Relaxed structures: Fm-3m Mg2Ge(111) on Fm-3m Rb2SnCl6(111)

7 cells of Mg2Ge(111) on 3 of Rb2SnCl6(111), with [2-31] along [1-21]; the film is strained by +3.5% and +3.5% in the plane and −1.4% along its normal. The learned potential PET-MAD placed the film on the substrate, for up to three pairs of terminations. DFT then relaxed up to 6 Å on each side of the interface, with the rest of the substrate held and the rest of the film rigid, and the same atoms of each slab alone.

The interface (72 Cl, 49 Ge, 98 Mg, 24 Rb and 12 Sn atoms), relaxed in r2SCAN+rVV10:
255
Lattice="0 12.2751 0 -10.6306 -6.1376 0 0 0 60.48" pbc="T T F"
Cl -8.894 -5.128 6.927
Cl -7.088 -2.009 6.924
Cl -8.83 1.005 6.931
Cl -5.35 1.01 6.927
Cl -1.743 1.005 6.931
Cl -3.544 4.129 6.924
Cl -5.286 7.142 6.931
Cl -1.807 7.147 6.927
Cl -0.001 10.267 6.924
Rb -3.544 -2.046 7.094
Rb -7.087 4.092 7.094
Rb 0 4.092 7.094
Sn -10.629 -6.138 8.305
Sn -7.085 0 8.305
Sn -3.542 6.137 8.305
Rb -7.087 -4.09 9.825
Cl -8.804 -0.993 9.753
Cl -5.37 -0.992 9.755
Cl -7.09 1.983 9.755
Rb -3.543 2.048 9.825
Cl -0.003 1.983 9.755
Cl -8.913 5.146 9.755
Cl -5.26 5.145 9.753
Cl -1.826 5.146 9.755
Cl -3.546 8.121 9.755
Rb 0 8.186 9.825
Cl -1.716 11.283 9.753
Cl -8.815 -3.094 12.734
Cl -5.359 -3.094 12.734
Rb -7.087 0 12.698
Rb 0 0 12.698
Cl -3.543 0.051 12.734
Cl -8.903 3.043 12.734
Cl -5.271 3.043 12.734
Cl -1.816 3.043 12.734
Rb -3.543 6.138 12.698
Cl -7.087 6.189 12.734
Cl 0 6.189 12.734
Cl -1.728 9.181 12.734
Sn -7.087 -4.092 14.145
Sn -3.543 2.046 14.145
Sn 0 8.183 14.145
Cl -8.815 -5.089 15.555
Cl -7.087 -2.097 15.555
Rb -3.543 -2.046 15.591
Cl -8.903 1.048 15.555
Cl -5.271 1.048 15.555
Cl -1.816 1.048 15.555
Cl -3.543 4.041 15.555
Rb -7.087 4.092 15.591
Rb 0 4.092 15.591
Cl -5.359 7.186 15.555
Cl -1.728 7.186 15.555
Cl 0 10.178 15.555
Rb -7.087 -4.092 18.485
Cl -8.903 -1.048 18.52
Cl -5.271 -1.048 18.52
Cl -1.816 -1.048 18.52
Rb -3.543 2.046 18.485
Cl -7.087 2.097 18.52
Cl 0 2.097 18.52
Cl -8.815 5.089 18.52
Cl -5.359 5.089 18.52
Cl -1.728 5.089 18.52
Cl -3.543 8.234 18.52
Rb 0 8.183 18.485
Sn -3.543 -2.046 19.931
Sn -7.087 4.092 19.931
Sn 0 4.092 19.931
Cl -8.903 -3.043 21.342
Cl -5.271 -3.043 21.342
Cl -3.543 -0.051 21.342
Cl -8.815 3.094 21.342
Cl -5.359 3.094 21.342
Cl -1.728 3.094 21.342
Cl -7.087 6.086 21.342
Cl 0 6.086 21.342
Cl -1.816 9.232 21.342
Rb -7.087 0 21.378
Rb 0 0 21.378
Rb -3.543 6.138 21.378
Rb -0.032 3.939 24.148
Cl -3.694 4.087 24.234
Rb -7.199 4.218 24.176
Cl -1.714 7.005 24.215
Cl -5.219 7.251 24.19
Rb -3.375 10.275 24.178
Cl -6.891 -1.945 24.393
Cl -8.726 1.057 24.395
Cl -1.816 1.085 24.403
Cl -8.811 7.172 24.453
Cl -0.041 10.2 24.46
Cl -5.349 1.03 24.734
Sn -3.55 6.128 25.713
Sn -7.173 -0.055 25.882
Sn -0.044 0.031 25.956
Rb -0.226 7.734 26.908
Rb -6.64 8.164 26.87
Cl -8.981 -1.179 27.016
Rb -3.821 2.556 27.041
Cl -7.334 1.739 27.633
Cl -5.683 -1.014 27.677
Cl -3.386 8.66 27.808
Cl -1.507 4.74 27.925
Cl -5.86 4.993 27.857
Cl -2.371 0.079 28.085
Cl -9.666 4.164 28.1
Cl -9.396 -4.322 28.203
Mg -6.882 0.131 29.673
Mg -5.555 4.521 30.128
Mg -3.857 8.76 30.094
Mg -0.985 5.17 30.153
Mg -8.569 -4.442 30.327
Mg -2.337 0.807 30.256
Mg -10.036 3.606 30.282
Ge -6.478 -2.643 31.093
Ge -9.53 0.867 31.06
Ge -4.975 1.768 31.08
Ge -3.468 6.141 31.229
Ge -0.457 2.63 31.335
Ge -7.997 5.278 31.346
Ge -1.931 10.482 31.324
Mg -8.988 -1.704 31.951
Mg -4.52 -0.887 31.982
Mg -7.491 2.592 31.99
Mg -3.004 3.509 32.022
Mg -1.434 7.856 32.027
Mg -10.554 6.129 32.136
Mg -5.964 7.038 32.056
Mg -6.505 -2.629 33.836
Mg -9.532 0.864 33.817
Mg -4.992 1.74 33.829
Mg -3.463 6.131 33.913
Mg -0.429 2.657 33.983
Mg -7.994 5.24 33.986
Mg -1.973 10.495 33.971
Ge -9.021 -1.755 34.821
Ge -4.487 -0.879 34.828
Ge -7.512 2.606 34.828
Ge -2.971 3.494 34.843
Ge -1.424 7.869 34.842
Ge -10.551 6.129 34.878
Ge -5.988 7.019 34.855
Mg -8.528 -4.394 35.721
Mg -7.009 -0.01 35.721
Mg -2.453 0.867 35.721
Mg -10.046 3.497 35.721
Mg -5.49 4.374 35.721
Mg -0.934 5.25 35.721
Mg -3.972 8.758 35.721
Mg -9.034 -1.763 37.552
Mg -4.478 -0.886 37.552
Mg -7.515 2.621 37.552
Mg -2.959 3.498 37.552
Mg -10.553 6.128 37.552
Mg -5.997 7.005 37.552
Mg -1.441 7.882 37.552
Ge -8.527 -4.394 38.442
Ge -7.009 -0.01 38.442
Ge -2.453 0.866 38.442
Ge -10.046 3.497 38.442
Ge -5.49 4.374 38.442
Ge -0.934 5.25 38.442
Ge -3.972 8.758 38.442
Mg -6.503 -2.641 39.331
Mg -9.54 0.867 39.331
Mg -4.984 1.743 39.331
Mg -0.428 2.62 39.331
Mg -8.021 5.25 39.331
Mg -3.466 6.127 39.331
Mg -1.947 10.511 39.331
Mg -8.528 -4.393 41.162
Mg -7.009 -0.009 41.162
Mg -2.453 0.867 41.162
Mg -10.046 3.498 41.162
Mg -5.49 4.375 41.162
Mg -0.935 5.251 41.162
Mg -3.972 8.759 41.162
Ge -6.503 -2.641 42.052
Ge -9.54 0.866 42.052
Ge -4.984 1.743 42.052
Ge -0.428 2.62 42.052
Ge -8.021 5.25 42.052
Ge -3.465 6.127 42.052
Ge -1.947 10.511 42.052
Mg -9.034 -1.764 42.941
Mg -4.478 -0.887 42.941
Mg -7.515 2.62 42.941
Mg -2.959 3.497 42.941
Mg -10.553 6.127 42.941
Mg -5.997 7.004 42.941
Mg -1.441 7.881 42.941
Mg -6.503 -2.64 44.772
Mg -9.54 0.867 44.772
Mg -4.984 1.744 44.772
Mg -0.428 2.621 44.772
Mg -8.022 5.251 44.772
Mg -3.466 6.128 44.772
Mg -1.947 10.512 44.772
Ge -9.034 -1.764 45.662
Ge -4.478 -0.887 45.662
Ge -7.515 2.62 45.662
Ge -2.959 3.497 45.662
Ge -10.552 6.127 45.662
Ge -5.996 7.004 45.662
Ge -1.44 7.881 45.662
Mg -8.528 -4.394 46.551
Mg -7.009 -0.01 46.551
Mg -2.453 0.867 46.551
Mg -10.046 3.497 46.551
Mg -5.49 4.374 46.551
Mg -0.934 5.25 46.551
Mg -3.972 8.758 46.551
Mg -9.034 -1.763 48.382
Mg -4.478 -0.886 48.382
Mg -7.515 2.621 48.382
Mg -2.959 3.498 48.382
Mg -10.553 6.128 48.382
Mg -5.997 7.005 48.382
Mg -1.441 7.882 48.382
Ge -8.527 -4.393 49.255
Ge -7.009 -0.009 49.255
Ge -2.453 0.867 49.255
Ge -10.046 3.498 49.255
Ge -5.49 4.375 49.255
Ge -0.934 5.251 49.255
Ge -3.971 8.758 49.255
Mg -6.503 -2.642 50.177
Mg -9.541 0.866 50.177
Mg -4.985 1.742 50.177
Mg -0.429 2.619 50.177
Mg -8.022 5.25 50.177
Mg -3.466 6.126 50.177
Mg -1.947 10.51 50.177
Mg -8.528 -4.392 51.967
Mg -7.01 -0.009 51.967
Mg -2.454 0.868 51.967
Mg -10.047 3.499 51.967
Mg -5.491 4.375 51.967
Mg -0.935 5.252 51.967
Mg -3.972 8.759 51.967
Ge -6.499 -2.638 52.949
Ge -9.537 0.869 52.949
Ge -4.981 1.746 52.949
Ge -0.425 2.623 52.949
Ge -8.018 5.253 52.949
Ge -3.462 6.13 52.949
Ge -1.943 10.514 52.949
Mg -9.034 -1.761 53.564
Mg -4.478 -0.884 53.564
Mg -7.515 2.623 53.564
Mg -2.959 3.5 53.564
Mg -10.552 6.13 53.564
Mg -5.997 7.007 53.564
Mg -1.44 7.884 53.564

The strained slab of Fm-3m Mg2Ge(111) alone (49 Ge and 98 Mg atoms), relaxed in r2SCAN+rVV10:
147
Lattice="0 12.2751 0 -10.6306 -6.1376 0 0 0 38.4" pbc="T T F"
Mg -8.528 -4.394 7.684
Mg -7.01 -0.01 7.684
Mg -2.454 0.867 7.684
Mg -10.047 3.497 7.684
Mg -5.491 4.374 7.684
Mg -0.935 5.251 7.684
Mg -3.973 8.758 7.684
Ge -6.504 -2.642 8.311
Ge -9.542 0.865 8.311
Ge -4.986 1.743 8.311
Ge -0.43 2.619 8.311
Ge -8.023 5.249 8.311
Ge -3.467 6.126 8.311
Ge -1.949 10.51 8.311
Mg -9.032 -1.764 9.288
Mg -4.477 -0.887 9.289
Mg -7.514 2.619 9.289
Mg -2.958 3.497 9.289
Mg -10.551 6.127 9.289
Mg -5.995 7.003 9.289
Mg -1.44 7.88 9.289
Mg -6.5 -2.639 11.08
Mg -9.537 0.868 11.08
Mg -4.981 1.745 11.08
Mg -0.425 2.621 11.08
Mg -8.018 5.252 11.08
Mg -3.462 6.129 11.08
Mg -1.944 10.513 11.08
Ge -9.033 -1.762 12
Ge -4.477 -0.885 12
Ge -7.514 2.622 12
Ge -2.958 3.499 12
Ge -10.551 6.129 12
Ge -5.995 7.006 12
Ge -1.439 7.882 12
Mg -8.526 -4.394 12.874
Mg -7.007 -0.01 12.874
Mg -2.451 0.867 12.874
Mg -10.044 3.498 12.874
Mg -5.489 4.374 12.874
Mg -0.932 5.251 12.874
Mg -3.97 8.758 12.874
Mg -9.032 -1.762 14.704
Mg -4.476 -0.885 14.704
Mg -7.513 2.622 14.704
Mg -2.957 3.499 14.704
Mg -10.551 6.129 14.704
Mg -5.995 7.006 14.704
Mg -1.439 7.883 14.704
Ge -8.526 -4.394 15.594
Ge -7.007 -0.01 15.594
Ge -2.451 0.867 15.594
Ge -10.044 3.497 15.594
Ge -5.488 4.374 15.594
Ge -0.932 5.251 15.594
Ge -3.97 8.758 15.594
Mg -6.501 -2.64 16.484
Mg -9.538 0.867 16.484
Mg -4.982 1.744 16.484
Mg -0.426 2.621 16.484
Mg -8.02 5.251 16.484
Mg -3.464 6.128 16.484
Mg -1.945 10.512 16.484
Mg -8.526 -4.393 18.314
Mg -7.007 -0.009 18.314
Mg -2.451 0.868 18.314
Mg -10.045 3.499 18.314
Mg -5.489 4.375 18.314
Mg -0.933 5.252 18.314
Mg -3.97 8.759 18.314
Ge -6.501 -2.64 19.204
Ge -9.538 0.867 19.204
Ge -4.982 1.744 19.204
Ge -0.426 2.621 19.204
Ge -8.019 5.251 19.204
Ge -3.463 6.128 19.204
Ge -1.945 10.512 19.204
Mg -9.032 -1.763 20.094
Mg -4.476 -0.886 20.094
Mg -7.513 2.621 20.094
Mg -2.957 3.498 20.094
Mg -10.551 6.128 20.094
Mg -5.995 7.005 20.094
Mg -1.439 7.882 20.094
Mg -6.501 -2.639 21.924
Mg -9.538 0.868 21.924
Mg -4.982 1.745 21.924
Mg -0.426 2.622 21.924
Mg -8.02 5.252 21.924
Mg -3.464 6.129 21.924
Mg -1.945 10.513 21.924
Ge -9.032 -1.763 22.814
Ge -4.476 -0.887 22.814
Ge -7.513 2.621 22.814
Ge -2.957 3.497 22.814
Ge -10.55 6.128 22.814
Ge -5.995 7.005 22.814
Ge -1.439 7.881 22.814
Mg -8.526 -4.394 23.704
Mg -7.007 -0.01 23.704
Mg -2.451 0.867 23.704
Mg -10.044 3.498 23.704
Mg -5.489 4.374 23.704
Mg -0.932 5.251 23.704
Mg -3.97 8.758 23.704
Mg -9.032 -1.762 25.535
Mg -4.476 -0.885 25.535
Mg -7.513 2.622 25.535
Mg -2.957 3.499 25.535
Mg -10.551 6.129 25.535
Mg -5.995 7.006 25.535
Mg -1.439 7.883 25.535
Ge -8.525 -4.393 26.408
Ge -7.007 -0.009 26.408
Ge -2.451 0.868 26.408
Ge -10.044 3.498 26.408
Ge -5.488 4.375 26.408
Ge -0.932 5.252 26.408
Ge -3.969 8.759 26.408
Mg -6.501 -2.641 27.33
Mg -9.539 0.866 27.33
Mg -4.983 1.743 27.33
Mg -0.427 2.62 27.33
Mg -8.02 5.25 27.33
Mg -3.464 6.127 27.33
Mg -1.945 10.511 27.33
Mg -8.527 -4.392 29.12
Mg -7.008 -0.008 29.12
Mg -2.452 0.869 29.12
Mg -10.045 3.499 29.12
Mg -5.489 4.376 29.12
Mg -0.933 5.253 29.12
Mg -3.971 8.76 29.12
Ge -6.497 -2.638 30.101
Ge -9.535 0.87 30.101
Ge -4.979 1.746 30.101
Ge -0.423 2.623 30.101
Ge -8.016 5.254 30.101
Ge -3.46 6.13 30.101
Ge -1.942 10.514 30.101
Mg -9.032 -1.76 30.716
Mg -4.476 -0.883 30.716
Mg -7.513 2.624 30.716
Mg -2.957 3.501 30.716
Mg -10.55 6.131 30.716
Mg -5.995 7.008 30.716
Mg -1.439 7.885 30.716
